Relaxed structures: Pa-3 SrN2O6(110) on F-43m AlP(110)

1 cell of SrN2O6(110) on 4 of AlP(110), with [001] along [1-10]; the film is strained by +0.6% and +0.6% in the plane and −1.2% along its normal. The learned potential PET-MAD placed the film on the substrate, for up to three pairs of terminations. DFT then relaxed up to 6 Å on each side of the interface, with the rest of the substrate held and the rest of the film rigid, and the same atoms of each slab alone.

The interface (Al40N28O84P40Sr14), relaxed in r2SCAN+rVV10:
206
Lattice="7.7267 0 0 0 10.9272 0 0 0 51.84" pbc="T T F"
P 3.858 1.223 6.602
P 7.722 1.223 6.602
P 3.858 6.686 6.602
P 7.722 6.686 6.602
Al 1.927 2.326 7.21
Al 5.791 2.326 7.21
Al 1.927 7.79 7.21
Al 5.791 7.79 7.21
Al 3.863 0.003 8.625
Al 7.726 0.003 8.625
Al 3.863 5.467 8.625
Al 7.726 5.467 8.625
P 1.93 4.099 8.719
P 5.793 4.099 8.719
P 1.93 9.562 8.719
P 5.793 9.562 8.719
P 0 1.342 10.618
P 3.863 1.342 10.618
P 0 6.806 10.618
P 3.863 6.806 10.618
Al 1.933 2.717 10.657
Al 5.796 2.717 10.657
Al 1.933 8.181 10.657
Al 5.796 8.181 10.657
Al 0 0 12.564
Al 3.863 0 12.564
P 1.932 4.098 12.564
P 5.795 4.098 12.564
Al 0 5.464 12.564
Al 3.863 5.464 12.564
P 1.932 9.561 12.564
P 5.795 9.561 12.564
P 0 1.366 14.496
P 3.863 1.366 14.496
Al 1.932 2.732 14.496
Al 5.795 2.732 14.496
P 0 6.83 14.496
P 3.863 6.83 14.496
Al 1.932 8.195 14.496
Al 5.795 8.195 14.496
Al 0 0 16.428
Al 3.863 0 16.428
P 1.932 4.098 16.428
P 5.795 4.098 16.428
Al 0 5.464 16.428
Al 3.863 5.464 16.428
P 1.932 9.561 16.428
P 5.795 9.561 16.428
P 0 1.366 18.359
P 3.863 1.366 18.359
Al 1.932 2.732 18.359
Al 5.795 2.732 18.359
P 0 6.83 18.359
P 3.863 6.83 18.359
Al 1.932 8.195 18.359
Al 5.795 8.195 18.359
Al 3.863 10.871 20.238
P 1.916 4.124 20.277
P 5.782 4.134 20.278
Al 3.849 5.502 20.317
Al 7.712 5.504 20.322
P 1.919 9.514 20.326
P 5.798 9.512 20.328
Al 7.716 10.897 20.277
P 3.872 1.405 22.09
P 7.694 1.382 22.168
Al 1.916 2.708 22.171
Al 5.792 2.772 22.212
P 7.696 6.821 22.339
P 3.855 6.854 22.293
Al 1.896 8.209 22.338
Al 5.784 8.241 22.37
Al 3.888 10.681 23.682
Al 7.669 5.092 23.96
Al 3.94 5.222 23.995
Al 7.566 10.913 24.038
P 1.988 3.941 24.128
P 1.877 9.683 24.223
P 5.768 3.813 24.284
P 5.726 9.514 24.378
O 7.676 1.211 25.602
O 4.102 6.309 25.578
O 0.087 5.568 25.85
O 0.237 7.747 25.894
N 0.626 6.656 26.279
N 6.91 1.384 26.612
O 5.818 0.851 26.725
N 4.499 5.902 26.727
Sr 1.679 3.671 27.035
O 1.59 6.536 27.076
O 2.223 0.966 27.17
Sr 2.004 9.174 27.161
O 3.958 4.931 27.279
O 5.427 6.518 27.258
O 7.331 2.149 27.53
N 3.2 1.021 27.949
O 3.639 2.132 28.316
O 7.587 10.276 28.341
O 3.742 10.89 28.353
O 7.524 8.123 28.568
O 7.685 4.984 28.698
O 3.584 7.809 28.77
N 7.027 9.244 28.787
O 5.982 9.354 29.471
Sr 5.805 1.095 29.616
O 1.684 4.122 29.696
N 0.605 4.765 29.741
Sr 5.769 6.569 29.8
O 2.149 9.023 29.85
O 5.516 3.79 29.918
N 3.145 8.267 29.853
N 4.543 3.819 30.703
O 0.167 5.169 30.844
O 3.706 7.968 30.923
O 0.156 2.225 31.046
O 0.292 0.066 31.061
O 4.036 2.759 31.123
O 4.072 4.927 31.069
O 3.972 10.805 31.335
O 7.606 7.893 31.395
N 0.709 1.178 31.457
O 1.694 1.234 32.245
N 4.514 0.121 32.435
O 5.816 7.232 32.438
O 5.698 0.548 32.47
Sr 1.889 3.896 32.453
N 6.996 7.667 32.472
Sr 1.887 9.359 32.455
O 2.087 6.548 32.658
N 3.073 6.617 33.445
O 3.908 10.815 33.509
O 7.553 7.866 33.58
O 7.484 4.94 33.713
O 7.365 2.812 33.752
O 3.508 7.714 33.83
O 3.635 5.588 33.874
O 3.687 2.657 34.011
N 6.928 3.907 34.137
O 0.04 10.628 34.08
O 5.942 3.965 34.927
Sr 5.753 1.166 35.137
N 3.129 2.856 35.121
Sr 5.755 6.624 35.139
O 1.827 9.97 35.123
O 1.95 3.298 35.156
N 0.645 10.398 35.155
O 5.555 9.282 35.338
N 4.571 9.348 36.129
O 3.738 2.623 36.197
O 0.09 10.601 36.261
O 0.277 5.548 36.439
O 0.155 7.674 36.406
O 4.136 10.445 36.513
O 4.013 8.319 36.56
O 3.958 5.386 36.695
O 7.606 2.429 36.764
N 0.709 6.642 36.827
O 1.694 6.697 37.615
O 5.816 1.768 37.807
N 6.996 2.203 37.841
Sr 1.887 3.896 37.825
N 4.514 5.584 37.804
O 5.698 6.011 37.84
Sr 1.889 9.36 37.822
O 2.087 1.084 38.028
N 3.073 1.153 38.815
O 7.553 2.403 38.949
O 3.908 5.351 38.878
O 7.339 8.292 39.125
O 3.659 0.113 39.181
O 3.461 2.268 39.23
O 7.458 10.453 39.177
O 3.685 8.06 39.344
O 0.099 5.248 39.51
N 6.909 9.387 39.538
O 5.933 9.422 40.317
N 3.12 8.304 40.436
O 1.681 4.174 40.52
O 2.074 8.976 40.469
Sr 5.724 1.122 40.603
N 0.623 4.845 40.565
Sr 5.78 6.653 40.571
O 5.529 3.805 40.796
O 3.602 7.844 41.494
N 4.594 3.865 41.609
O 0.093 5.093 41.665
O 0.371 0.092 42.042
O 4.148 4.972 41.983
O 0.083 2.236 42.14
O 4.065 2.814 42.058
O 7.616 7.973 42.062
O 3.858 10.753 42.092
N 0.648 1.185 42.554
Sr 1.951 3.908 43.102
O 5.896 7.242 43.146
N 6.954 7.886 43.15
O 5.569 0.562 43.178
Sr 1.976 9.148 43.162
N 4.478 10.903 43.195
O 1.501 1.275 43.472
O 1.902 6.433 43.48
O 7.405 8.433 44.167
O 3.979 10.464 44.241
N 2.519 6.412 44.611
O 2.746 5.3 45.125
O 2.84 7.47 45.131
